Relaxed point defects in Bi4SeS5 (C2/m)

Each is one defect in a periodic cell, named by the atoms that it adds and removes. Nearby atoms may have rearranged, and its site needn't be the most stable one. Unless it was free, the lattice is the bulk crystal's, which may come from another functional.

One interstitial Cl atom (Bi20ClS25Se5, atomic moments summing to 0.7 μB), relaxed in r2SCAN+rVV10:
51
Lattice="8.806 -6.0979 -0.2434 -2.0208 -8.1305 7.8988 -6.7853 -6.0979 -7.6554" pbc="T T T"
S -1.214 -9.952 -6.624
Bi 1.657 -9.993 -5.704
Bi -7.108 -8.118 -5.429
S 4.216 -10.098 -5.284
S -4.588 -8.101 -4.979
S 0.647 -12.208 -4.118
S 1.396 -8.056 -3.829
S -7.414 -10.177 -3.591
S -2.3 -14.229 -2.703
S -2.285 -10.12 -2.655
S -2.494 -6.289 -2.628
Bi 0.195 -14.158 -2.226
Bi 0.245 -10.158 -2.16
Bi 0.009 -6.082 -2.245
S 3.137 -14.146 -1.221
S 3.087 -10.183 -1.195
S 3.131 -6.003 -1.23
S -5.668 -12.35 -1.015
Bi 5.747 -10.106 -1.03
Bi 5.814 -5.982 -0.96
Bi -3.031 -16.212 -0.768
Bi -3.003 -12.222 -0.769
Bi -2.994 -8.18 -0.761
Se -0.008 -12.182 -0.072
Se -0.007 -8.067 -0.123
Se -0.068 -4.088 -0.056
Se -0.064 -16.256 -0.015
Bi 3.005 -12.202 0.717
Bi 2.914 -8.021 0.685
Bi 2.911 -3.974 0.765
Bi -5.867 -10.233 0.946
S 5.589 -8.186 0.93
Bi -5.822 -14.214 1.037
S -3.104 -14.225 1.165
S -3.206 -10.263 1.184
S -3.156 -6.007 1.16
Bi -0.339 -6.017 2.206
Bi -0.247 -10.178 2.283
Bi -0.013 -14.048 2.415
S 2.326 -9.938 2.547
S 2.518 -14.368 2.556
S 2.223 -6.11 2.592
Cl -2.627 -12.153 3.822
S -1.313 -8.175 3.823
S 0.61 -12.006 3.99
S 4.513 -12.193 5.043
S 4.299 -16.021 5.104
Bi 7.059 -12.18 5.55
Bi -1.948 -10.102 5.655
S 1.035 -10.096 6.739
Se -2.016 -8.15 7.838

One interstitial Cu atom (Bi20CuS25Se5, charge +1), loosely relaxed in r2SCAN+rVV10:
51
Lattice="8.806 -6.0979 -0.2434 -2.0208 -8.1305 7.8988 -6.7853 -6.0979 -7.6554" pbc="T T T"
S -1.122 -10.069 -6.761
Bi 1.634 -10.096 -5.751
Bi -7.047 -8.13 -5.453
S 4.216 -10.09 -5.244
S -4.504 -8.08 -5.009
S 0.649 -12.169 -4.132
S 1.373 -8.12 -3.852
S -7.441 -10.172 -3.622
S -2.301 -14.245 -2.764
S -2.232 -10.128 -2.699
S -2.264 -6.1 -2.687
Bi 0.214 -14.189 -2.272
Bi 0.303 -10.203 -2.195
Bi 0.262 -6.074 -2.217
S 3.139 -14.17 -1.288
S 3.137 -10.233 -1.159
S 3.13 -6.078 -1.156
S -5.677 -12.235 -1.02
Bi 5.839 -10.174 -0.988
Bi 5.827 -6.093 -1.001
Bi -2.984 -16.262 -0.905
Bi -2.972 -12.199 -0.873
Bi -2.954 -8.116 -0.862
Se -0.09 -16.262 -0.094
Se -0.004 -12.227 -0.083
Se 0 -8.137 -0.029
Se 0.005 -4.075 0.001
Bi 3.005 -12.174 0.74
Bi -5.853 -10.164 0.754
Bi 2.958 -8.128 0.809
Bi 2.967 -4.091 0.832
S 5.673 -8.154 0.934
Bi -5.826 -14.249 1.003
S -3.122 -14.278 1.07
S -3.201 -10.193 1.081
S -3.121 -6.095 1.187
Bi -0.347 -10.115 2.124
Bi -0.321 -14.257 2.196
Bi -0.293 -6.063 2.206
S 2.188 -10.192 2.614
S 2.27 -6.114 2.648
S 2.231 -14.304 2.684
Cu 2.817 -16.272 3.611
S -1.296 -12.196 3.827
S -0.743 -8.182 4.022
S 4.504 -12.257 4.93
S 4.504 -16.239 5.062
Bi 7.014 -12.228 5.441
Bi -1.584 -10.175 5.711
S 1.034 -10.159 6.741
Se -2.011 -8.118 7.865

One interstitial Cu atom (Bi20CuS25Se5, charge +3), relaxed in r2SCAN+rVV10:
51
Lattice="8.806 -6.0979 -0.2434 -2.0208 -8.1305 7.8988 -6.7853 -6.0979 -7.6554" pbc="T T T"
S -0.984 -10.509 -6.789
Bi 1.387 -10.191 -5.774
Bi -7.116 -8.093 -5.53
S -4.584 -8.13 -4.982
S 0.3 -8.346 -4.228
S 1.3 -12.228 -3.849
S -2.091 -6.186 -2.679
S -2.347 -10.28 -2.627
S -2.238 -14.239 -2.538
Bi 0.21 -10.178 -2.262
Bi 0.373 -14.285 -2.215
Bi 0.412 -6.112 -2.169
Bi 5.865 -6.123 -1.222
S 3.139 -14.19 -1.119
S 3.103 -10.164 -1.141
Bi 5.818 -10.223 -1.144
S 3.19 -6.047 -1.143
Bi -2.829 -16.258 -0.869
S -5.676 -12.099 -0.87
Bi -2.987 -8.122 -0.812
Bi -2.97 -12.106 -0.694
Se 0.127 -4.063 -0.101
Se 0.044 -8.134 0.018
Se 0.116 -16.264 0.124
Se 0.019 -12.2 0.144
S 5.749 -8.149 0.681
Bi 3.005 -12.15 0.829
Bi 3.023 -8.121 0.781
Bi 2.903 -4.04 0.882
Bi -5.873 -14.144 1.132
Bi -5.768 -10.106 1.11
S -3.079 -6.021 1.06
S -3.062 -10.041 1.178
S -3.327 -13.715 1.757
Bi -0.193 -14.263 2.144
Bi -0.167 -10.108 2.087
Bi -0.25 -6.063 2.15
S 2.315 -10.111 2.69
S 2.257 -6.064 2.689
S 2.255 -14.183 2.782
S -5.952 -12.156 3.042
Cu -3.701 -12.144 3.387
S 7.386 -10.076 3.534
S -1.369 -7.967 3.831
S -1.466 -12.197 3.853
S -3.956 -10.417 4.917
S 4.525 -11.986 5.038
Bi -1.423 -10.086 5.697
Bi -1.585 -6.061 5.66
S 1.311 -10.139 6.792
Se -2.024 -8.171 7.757

One interstitial Cu atom (Bi20CuS25Se5, charge -1), loosely relaxed in r2SCAN+rVV10:
51
Lattice="8.806 -6.0979 -0.2434 -2.0208 -8.1305 7.8988 -6.7853 -6.0979 -7.6554" pbc="T T T"
S -1.186 -10.155 -6.681
Bi 1.472 -10.423 -5.408
Bi -7.086 -8.292 -5.407
S 4.078 -9.993 -4.995
S -4.479 -8.238 -5.037
S 0.906 -7.816 -3.97
S 1.393 -12.572 -3.838
S -2.264 -10.168 -2.814
S -2.272 -14.295 -2.677
S -2.247 -6.043 -2.735
Bi 0.344 -10.063 -2.524
Bi 0.33 -5.949 -2.19
Bi 0.283 -14.381 -2.113
S 3.119 -10.258 -1.257
S 3.174 -6.144 -1.292
S 3.124 -14.32 -1.166
Bi 5.837 -10.174 -1.142
Bi 5.822 -6.114 -1.017
S -5.685 -12.225 -0.891
Bi -2.934 -12.173 -0.905
Bi -2.92 -8.164 -0.936
Bi -2.936 -16.257 -0.78
Se 0.013 -12.133 -0.17
Se -0.004 -8.066 -0.139
Se -0.042 -4.018 -0.056
Se -0.026 -16.384 0.029
Se -0.002 -0.073 0.017
Bi 2.969 -12.155 0.66
Bi 2.969 -8.117 0.727
Bi 2.937 -4.084 0.794
S 5.638 -8.141 0.929
Bi -5.848 -10.181 1.022
S -3.144 -6.087 1.048
Bi -5.854 -14.249 1.054
S -3.13 -14.166 1.121
S -3.11 -10.146 1.067
Bi -0.405 -13.986 2.071
Bi -0.305 -10.097 2.118
Bi -0.354 -6.176 2.086
S 2.263 -10.149 2.553
S 2.252 -6.138 2.561
S 2.166 -14.278 2.695
Cu 1.099 -16.152 3.487
S -0.809 -12.106 3.933
S -0.881 -8.134 3.908
S -0.919 -4.176 3.987
S 4.514 -16.178 4.966
S 4.513 -12.188 5.024
Bi 7.059 -12.206 5.562
Bi -1.749 -10.057 5.763
S 1.111 -10.017 6.79

One interstitial Cu atom (Bi20CuS25Se5, charge +2, atomic moments summing to 0.8 μB), loosely relaxed in r2SCAN+rVV10:
51
Lattice="8.806 -6.0979 -0.2434 -2.0208 -8.1305 7.8988 -6.7853 -6.0979 -7.6554" pbc="T T T"
S -0.955 -10.446 -6.762
Bi 1.507 -10.175 -5.758
Bi -7.099 -8.076 -5.515
S -4.56 -8.13 -5.007
S 0.402 -8.299 -4.19
S 1.314 -12.219 -3.847
S -2.127 -6.135 -2.685
S -2.323 -10.242 -2.631
S -2.231 -14.228 -2.515
Bi 0.218 -10.152 -2.264
Bi 0.377 -14.269 -2.208
Bi 0.392 -6.101 -2.19
S 3.123 -10.147 -1.153
S 3.176 -6.068 -1.157
Bi 5.865 -6.104 -1.171
S 3.141 -14.172 -1.135
Bi 5.836 -10.195 -1.109
S -5.663 -12.118 -0.913
Bi -2.851 -16.263 -0.816
Bi -2.993 -8.125 -0.801
Bi -2.967 -12.132 -0.681
Se 0.123 -4.064 -0.081
Se 0.04 -8.132 0.021
Se 0.102 -16.244 0.117
Se 0.028 -12.192 0.145
S 5.744 -8.121 0.742
Bi 3.019 -12.161 0.821
Bi 3.019 -8.123 0.775
Bi 2.942 -4.049 0.851
Bi -5.846 -14.169 1.07
Bi -5.782 -10.146 1.106
S -3.073 -6.043 1.09
S -3.071 -10.045 1.192
S -3.281 -13.807 1.623
Bi -0.182 -10.109 2.107
Bi -0.183 -14.228 2.17
Bi -0.255 -6.062 2.161
S 2.305 -10.113 2.688
S 2.256 -6.071 2.679
S 2.297 -14.184 2.751
S -6.138 -12.185 2.947
Cu -3.799 -12.219 3.378
S 7.425 -10.07 3.554
S -1.468 -12.2 3.835
S -1.367 -7.979 3.838
S -4.024 -10.42 4.979
S 4.541 -11.982 5.059
Bi 7.207 -12.165 5.427
Bi -1.509 -10.122 5.682
S 1.287 -10.203 6.734
Se -2.02 -8.14 7.791

One interstitial Ag atom (AgBi20S25Se5, charge +1), loosely relaxed in r2SCAN+rVV10:
51
Lattice="8.806 -6.0979 -0.2434 -2.0208 -8.1305 7.8988 -6.7853 -6.0979 -7.6554" pbc="T T T"
S -1.053 -10.204 -6.786
Bi 1.581 -10.132 -5.807
Bi -7.015 -8.127 -5.466
S -4.484 -8.034 -5.031
S 0.567 -12.189 -4.108
S 1.289 -8.134 -3.893
S -7.39 -10.093 -3.6
S -2.283 -14.264 -2.706
S -2.219 -10.109 -2.659
S -2.199 -6.128 -2.676
Bi 0.257 -14.197 -2.27
Bi 0.329 -10.2 -2.216
Bi 0.347 -6.101 -2.205
S 3.142 -14.141 -1.214
S 3.161 -10.156 -1.171
S 3.136 -6.054 -1.142
Bi 5.85 -6.072 -1.098
S -5.659 -12.175 -1.02
Bi 5.841 -10.135 -0.999
Bi -2.943 -16.228 -0.859
Bi -2.981 -12.182 -0.821
Bi -2.962 -8.116 -0.813
Se 0.001 -16.24 0.011
Se 0.013 -12.175 -0.011
Se 0.025 -8.114 0.013
Se 0.062 -4.034 -0.001
Bi 2.993 -12.174 0.788
Bi 2.978 -8.121 0.805
Bi 2.966 -4.059 0.816
Bi -5.846 -14.224 0.924
Bi -5.865 -10.135 0.93
S 5.712 -8.103 0.871
S -3.141 -10.176 1.123
S -3.152 -14.136 1.208
S -3.11 -6.028 1.164
Bi -0.27 -10.115 2.097
Bi -0.242 -14.262 2.165
Bi -0.286 -6.039 2.162
S 2.294 -14.239 2.627
S -6.544 -12.227 2.746
S 2.229 -10.135 2.674
S 2.255 -6.1 2.656
Ag -4.093 -12.172 3.366
S -1.472 -12.191 3.807
S -1.349 -8.085 3.799
S 4.548 -12.093 4.982
S -4.167 -10.187 5.196
Bi 7.116 -12.222 5.425
Bi -1.62 -10.128 5.665
S 1.168 -10.26 6.648
Se 6.775 -14.179 7.583

One interstitial Ag atom (AgBi20S25Se5, charge +3), loosely relaxed in r2SCAN+rVV10:
51
Lattice="8.806 -6.0979 -0.2434 -2.0208 -8.1305 7.8988 -6.7853 -6.0979 -7.6554" pbc="T T T"
S -0.968 -10.452 -6.754
Bi 1.533 -10.198 -5.712
Bi -7.104 -8.099 -5.505
S -4.563 -8.115 -5
S 0.428 -8.314 -4.181
S 1.369 -12.208 -3.84
S -2.314 -10.264 -2.654
S -2.107 -6.169 -2.654
S -2.251 -14.278 -2.573
Bi 0.346 -14.304 -2.211
Bi 0.236 -10.19 -2.243
Bi 0.412 -6.137 -2.148
S 3.134 -14.208 -1.167
S 3.127 -10.17 -1.132
Bi 5.841 -10.222 -1.061
S 3.172 -6.077 -1.115
Bi 5.846 -6.117 -1.135
S -5.697 -12.135 -0.961
Bi -2.869 -16.303 -0.875
Bi -2.986 -12.145 -0.761
Bi -2.98 -8.133 -0.823
Se 0.121 -4.087 -0.052
Se 0.034 -8.146 0.018
Se 0.074 -16.245 0.068
Se -0.006 -12.215 0.114
Bi 2.992 -12.177 0.812
Bi 3.01 -8.155 0.813
S 5.729 -8.136 0.777
Bi 2.947 -4.076 0.903
Bi -5.906 -14.207 1.039
Bi -5.817 -10.139 1.001
S -3.094 -10.088 1.144
S -3.103 -6.072 1.103
S -3.321 -13.849 1.595
Bi -0.199 -14.286 2.141
Bi -0.2 -10.147 2.094
Bi -0.247 -6.079 2.16
S 2.264 -14.255 2.725
S 2.288 -10.167 2.695
S 2.257 -6.084 2.711
S -6.298 -12.199 2.907
Ag -3.801 -12.119 3.312
S 7.41 -10.106 3.545
S -1.383 -8.031 3.836
S -1.375 -12.191 3.877
S 4.492 -12.04 5.031
S -4.069 -10.335 5.021
Bi -1.619 -6.103 5.644
Bi -1.476 -10.098 5.717
S 1.247 -10.217 6.742
Se -2.041 -8.158 7.8

One interstitial Ag atom (AgBi20S25Se5, charge -1), loosely relaxed in r2SCAN+rVV10:
51
Lattice="8.806 -6.0979 -0.2434 -2.0208 -8.1305 7.8988 -6.7853 -6.0979 -7.6554" pbc="T T T"
S -1.068 -10.314 -6.827
Bi 1.701 -10.292 -5.798
Bi -7.058 -8.074 -5.559
S -4.485 -8.123 -5.13
S -4.477 -4.148 -5.113
S 0.752 -8.224 -4.036
S 1.369 -12.207 -3.873
S -2.21 -14.202 -2.615
S -2.219 -10.166 -2.621
S -2.218 -6.14 -2.632
Bi 0.344 -10.146 -2.166
Bi 0.397 -6.237 -2.189
Bi 0.373 -14.158 -2.134
S 3.203 -14.218 -1.157
S 3.142 -6.176 -1.209
S 3.168 -10.174 -1.14
Bi 5.929 -10.158 -1.071
Bi 5.87 -6.111 -1.145
S -5.608 -12.155 -1.045
Bi -2.882 -16.28 -0.86
Bi -2.937 -12.182 -0.769
Bi -2.919 -8.128 -0.751
Se 0.068 -4 -0.094
Se 0.078 -16.276 -0.038
Se 0.028 -12.253 0.104
Se 0.035 -8.232 0.085
Bi 2.968 -4.085 0.723
Bi 2.978 -8.148 0.805
S 5.722 -8.059 0.827
Bi -5.839 -14.235 0.87
Bi 2.965 -12.152 0.853
Bi -5.82 -10.149 0.997
S -3.087 -6.032 1.144
S -3.106 -10.16 1.237
S -3.211 -14.081 1.306
Bi -0.26 -5.967 2.094
Bi -0.25 -14.354 2.155
Bi -0.321 -10.226 2.385
S 2.304 -6.036 2.616
S 2.304 -14.284 2.665
S 2.281 -10.165 2.718
Ag -3.808 -12.222 3.265
S 7.716 -10.045 3.603
S -0.979 -12.48 3.914
S -1.179 -7.867 3.857
S 4.52 -12.039 4.969
S -4.06 -10.298 5.064
Bi 7.152 -12.055 5.358
Bi -1.458 -10.034 5.422
S 1.249 -10.222 6.588
Se -2.024 -8.078 7.776

One interstitial Ag atom (AgBi20S25Se5, charge +2, atomic moments summing to 0.7 μB), loosely relaxed in r2SCAN+rVV10:
51
Lattice="8.806 -6.0979 -0.2434 -2.0208 -8.1305 7.8988 -6.7853 -6.0979 -7.6554" pbc="T T T"
S -1.003 -10.389 -6.755
Bi 1.643 -10.192 -5.711
Bi -7.094 -8.094 -5.51
S -4.549 -8.12 -5.025
S -4.406 -4.091 -5.041
S 0.525 -8.261 -4.137
S 1.354 -12.212 -3.832
S -2.293 -10.232 -2.651
S -2.149 -6.143 -2.651
S -2.246 -14.259 -2.566
Bi 0.343 -14.295 -2.216
Bi 0.247 -10.175 -2.248
Bi 0.395 -6.144 -2.17
S 3.139 -14.212 -1.164
S 3.138 -10.16 -1.137
S 3.142 -6.104 -1.137
Bi 5.831 -6.095 -1.11
S -5.681 -12.152 -0.977
Bi 5.857 -10.196 -1.045
Bi -2.886 -16.293 -0.819
Bi -2.979 -12.17 -0.75
Bi -2.978 -8.139 -0.801
Se 0.032 -8.142 0.031
Se 0.09 -4.08 -0.041
Se 0.057 -16.239 0.069
Se 0.006 -12.201 0.111
Bi 3.001 -12.18 0.812
Bi 3.011 -8.154 0.806
S 5.724 -8.109 0.814
Bi 2.966 -4.086 0.865
Bi -5.882 -14.233 0.989
Bi -5.826 -10.153 1.002
S -3.096 -6.079 1.123
S -3.104 -10.105 1.173
S -3.268 -13.965 1.459
Bi -0.209 -10.16 2.116
Bi -0.202 -14.26 2.154
Bi -0.244 -6.084 2.164
S 2.283 -14.251 2.704
S 2.287 -10.17 2.694
S 2.266 -6.09 2.7
Ag -3.849 -12.184 3.307
S 7.416 -10.099 3.55
S -1.37 -8.031 3.84
S -1.312 -12.198 3.882
S 4.505 -12.035 5.042
S -4.095 -10.315 5.085
Bi 7.161 -12.192 5.399
Bi -1.54 -10.123 5.712
S 1.229 -10.235 6.711
Se -2.048 -8.131 7.827

One interstitial Fe atom (Bi20FeS25Se5, charge +2, atomic moments summing to 3.7 μB), loosely relaxed in r2SCAN+rVV10:
51
Lattice="8.806 -6.0979 -0.2434 -2.0208 -8.1305 7.8988 -6.7853 -6.0979 -7.6554" pbc="T T T"
S -0.983 -10.353 -6.812
Bi 1.566 -10.132 -5.81
Bi -7.081 -8.09 -5.557
S -4.539 -8.11 -5.042
S 0.45 -8.254 -4.132
S 1.213 -12.181 -3.858
S -2.221 -14.194 -2.572
S -2.287 -10.181 -2.555
S -2.221 -6.162 -2.631
Bi 0.381 -14.242 -2.245
Bi 0.295 -10.17 -2.245
Bi 0.377 -6.156 -2.203
S 3.231 -14.125 -1.175
Bi 5.831 -6.071 -1.195
S 3.139 -10.132 -1.107
S 3.12 -6.103 -1.147
S -5.624 -12.153 -0.989
Bi 5.851 -10.164 -1.043
Bi -2.879 -16.253 -0.867
Bi -2.926 -8.053 -0.772
Bi -2.922 -12.154 -0.705
Se 0.088 -4.079 -0.002
Se 0.021 -16.221 0.095
Se 0.065 -8.137 0.131
Se 0.041 -12.181 0.177
Bi 3.06 -12.174 0.837
Bi 3.049 -8.102 0.827
S 5.75 -8.047 0.771
Bi 2.973 -4.039 0.825
Bi -5.871 -14.194 0.997
Bi -5.825 -10.157 0.997
S -3.068 -6.026 1.181
S -3.177 -10.285 1.414
S -3.287 -13.924 1.541
Bi -0.127 -14.233 2.181
Bi -0.111 -10.136 2.174
Bi -0.182 -6.086 2.18
S 2.357 -14.248 2.726
S 2.358 -10.134 2.746
S 2.316 -6.051 2.711
S -6.27 -12.19 2.848
Fe -3.784 -12.049 3.094
S 7.421 -10.044 3.567
S -1.442 -12.252 3.899
S -1.425 -8.031 3.873
S 4.534 -12 5.005
S -4.097 -10.426 5.045
Bi 7.168 -12.168 5.405
Bi -1.547 -10.132 5.69
S 1.232 -10.261 6.665
Se 6.736 -14.202 7.564

One interstitial Fe atom (Bi20FeS25Se5, charge +4, atomic moments summing to 3.7 μB), loosely relaxed in r2SCAN+rVV10:
51
Lattice="8.806 -6.0979 -0.2434 -2.0208 -8.1305 7.8988 -6.7853 -6.0979 -7.6554" pbc="T T T"
S -1.023 -10.514 -6.863
Bi 1.303 -10.184 -5.785
Bi -7.157 -8.079 -5.527
S -4.615 -8.148 -5.005
S 0.205 -8.41 -4.212
S 1.32 -12.238 -3.832
S -2.204 -6.337 -2.607
S -2.212 -14.178 -2.548
S -2.396 -10.261 -2.525
Bi 0.415 -14.265 -2.21
Bi 0.203 -10.189 -2.248
Bi 0.381 -6.106 -2.143
Bi 5.836 -6.104 -1.317
Bi 5.761 -10.219 -1.169
S 3.142 -6.073 -1.178
S 3.209 -14.168 -1.12
S 3.053 -10.152 -1.121
Bi -2.809 -16.216 -0.882
S -5.654 -12.152 -0.899
Bi -2.965 -12.159 -0.71
Bi -2.92 -8.075 -0.729
Se 0.093 -4.059 -0.135
Se 0.084 -16.268 0.133
Se 0.076 -8.155 0.074
Se 0.031 -12.221 0.22
S 5.762 -8.117 0.598
Bi 3.055 -8.089 0.765
Bi 3.033 -12.137 0.86
Bi 2.854 -4.046 0.886
Bi -5.797 -10.09 1.031
Bi -5.88 -14.178 1.095
S -3.065 -5.931 1.093
S -3.138 -10.287 1.45
S -3.323 -13.827 1.775
Bi -0.136 -14.259 2.197
Bi -0.069 -10.106 2.15
Bi -0.241 -6.037 2.17
S 2.386 -10.095 2.727
S 2.274 -6.036 2.69
S 2.335 -14.206 2.765
S -5.873 -12.105 3.044
Fe -3.65 -11.963 3.085
S 7.361 -10.024 3.521
S -1.42 -7.939 3.802
S -1.426 -12.281 3.869
S -3.902 -10.477 4.908
S 4.533 -11.934 5.009
Bi 7.211 -12.15 5.408
Bi -1.387 -10.059 5.68
S 1.303 -10.058 6.819
Se -2.037 -8.18 7.688

One interstitial Fe atom (Bi20FeS25Se5, atomic moments summing to 3.7 μB), loosely relaxed in r2SCAN+rVV10:
51
Lattice="8.806 -6.0979 -0.2434 -2.0208 -8.1305 7.8988 -6.7853 -6.0979 -7.6554" pbc="T T T"
S -1.041 -10.383 -6.787
Bi 1.714 -10.26 -5.838
Bi -7.051 -8.17 -5.622
S -4.514 -8.113 -5.045
S 0.702 -12.236 -3.991
S 0.85 -8.351 -4.049
S -2.268 -6.208 -2.656
S -2.27 -14.232 -2.538
S -2.281 -10.176 -2.549
Bi 0.398 -6.185 -2.367
Bi 0.361 -14.186 -2.23
Bi 0.33 -10.25 -2.242
S 3.195 -14.186 -1.191
S 3.146 -10.209 -1.154
S 3.109 -6.095 -1.188
Bi 5.822 -6.083 -1.128
S -5.625 -12.159 -0.985
Bi 5.858 -10.208 -1.033
Bi -2.892 -16.296 -0.821
Bi -2.921 -8.064 -0.779
Bi -2.931 -12.172 -0.716
Se 0.062 -4.07 -0.012
Se 0.01 -16.311 0.142
Se 0.009 -8.149 0.134
Se -0.006 -12.264 0.184
Bi 2.965 -8.127 0.794
S 5.686 -8.094 0.801
Bi 2.958 -4.075 0.79
Bi 2.963 -12.182 0.852
Bi -5.882 -14.216 0.979
Bi -5.865 -10.116 1
S -3.124 -6.04 1.199
S -3.194 -10.261 1.405
S -3.304 -13.916 1.569
Bi -0.235 -6.059 2.119
Bi -0.257 -14.321 2.242
Bi -0.237 -10.126 2.175
S 2.294 -14.256 2.718
S 2.311 -10.147 2.695
S 2.308 -6.095 2.658
S -6.332 -12.239 2.858
Fe -3.76 -11.979 3.124
S 7.589 -10.072 3.646
S -1.348 -12.224 3.927
S -1.168 -7.996 3.942
S 4.509 -12.01 5.024
S -4.13 -10.448 5.014
Bi 7.186 -12.068 5.421
Bi -1.552 -10.067 5.576
S 1.233 -10.248 6.662
Se -2.057 -8.146 7.816

One interstitial Fe atom (Bi20FeS25Se5, charge +1, atomic moments summing to 3 μB), loosely relaxed in r2SCAN+rVV10:
51
Lattice="8.806 -6.0979 -0.2434 -2.0208 -8.1305 7.8988 -6.7853 -6.0979 -7.6554" pbc="T T T"
S -0.999 -10.371 -6.794
Bi 1.572 -10.223 -5.86
Bi -7.07 -8.117 -5.578
S -4.527 -8.106 -5.041
S 0.677 -8.235 -4.066
S 1.166 -12.198 -3.867
S -2.222 -14.203 -2.561
S -2.252 -10.17 -2.565
S -2.275 -6.188 -2.633
Bi 0.353 -6.194 -2.264
Bi 0.398 -14.215 -2.217
Bi 0.336 -10.183 -2.233
S 3.215 -14.151 -1.16
S 3.117 -6.096 -1.174
Bi 5.822 -6.078 -1.172
S 3.149 -10.144 -1.116
S -5.623 -12.128 -0.98
Bi 5.857 -10.182 -1.031
Bi -2.876 -16.244 -0.849
Bi -2.927 -8.066 -0.759
Bi -2.925 -12.146 -0.716
Se 0.088 -4.036 -0.014
Se 0.041 -16.26 0.106
Se 0.045 -8.158 0.148
Se 0.025 -12.196 0.179
Bi 3.01 -8.096 0.811
S 5.725 -8.056 0.788
Bi 2.933 -4.035 0.813
Bi 2.999 -12.171 0.864
Bi -5.878 -14.18 0.991
Bi -5.841 -10.142 1.041
S -3.088 -6.018 1.184
S -3.156 -10.272 1.396
S -3.281 -13.938 1.512
Bi -0.208 -6.044 2.147
Bi -0.194 -14.269 2.199
Bi -0.175 -10.132 2.18
S 2.326 -14.224 2.737
S 2.339 -10.127 2.725
S 2.308 -6.039 2.695
S -6.281 -12.216 2.862
Fe -3.783 -12.006 3.116
S 7.476 -10.045 3.591
S -1.434 -12.312 3.906
S -1.324 -7.975 3.885
S 4.521 -11.998 5.012
S -4.079 -10.429 5.019
Bi 7.174 -12.107 5.421
Bi -1.526 -10.078 5.605
S 1.25 -10.23 6.665
Se 6.751 -14.214 7.551

One interstitial Fe atom (Bi20FeS25Se5, charge +3, atomic moments summing to 4.5 μB), loosely relaxed in r2SCAN+rVV10:
51
Lattice="8.806 -6.0979 -0.2434 -2.0208 -8.1305 7.8988 -6.7853 -6.0979 -7.6554" pbc="T T T"
S -0.992 -10.446 -6.818
Bi 1.397 -10.157 -5.77
Bi -7.113 -8.065 -5.515
S -4.57 -8.132 -5.02
S 0.319 -8.342 -4.158
S 1.325 -12.217 -3.838
S -2.351 -10.229 -2.55
S -2.213 -6.256 -2.616
S -2.222 -14.177 -2.546
Bi 0.4 -14.252 -2.21
Bi 0.227 -10.165 -2.234
Bi 0.396 -6.109 -2.151
S 3.208 -14.127 -1.166
S 3.147 -6.094 -1.169
Bi 5.863 -6.114 -1.245
Bi 5.805 -10.182 -1.101
S 3.097 -10.132 -1.125
S -5.644 -12.169 -0.968
Bi -2.849 -16.244 -0.863
Bi -2.932 -8.044 -0.774
Bi -2.961 -12.181 -0.717
Se 0.099 -4.074 -0.084
Se 0.05 -16.25 0.105
Se 0.061 -8.164 0.091
Se 0.032 -12.205 0.206
S 5.753 -8.095 0.705
Bi 3.039 -12.155 0.84
Bi 3.041 -8.096 0.781
Bi 2.894 -4.041 0.864
Bi -5.839 -14.18 1.04
Bi -5.839 -10.125 0.999
S -3.063 -5.981 1.13
S -3.178 -10.29 1.459
S -3.267 -13.906 1.613
Bi -0.153 -14.235 2.196
Bi -0.087 -10.114 2.175
Bi -0.233 -6.049 2.183
S 2.342 -14.226 2.718
S 2.371 -10.111 2.731
S 2.278 -6.046 2.695
S -6.086 -12.126 2.917
Fe -3.741 -11.966 3.029
S 7.405 -10.031 3.547
S -1.389 -7.977 3.826
S -1.405 -12.285 3.894
S 4.536 -11.977 5.02
S -3.986 -10.439 5.007
Bi 7.194 -12.161 5.416
Bi -1.481 -10.095 5.703
S 1.268 -10.163 6.747
Se -2.029 -8.144 7.751
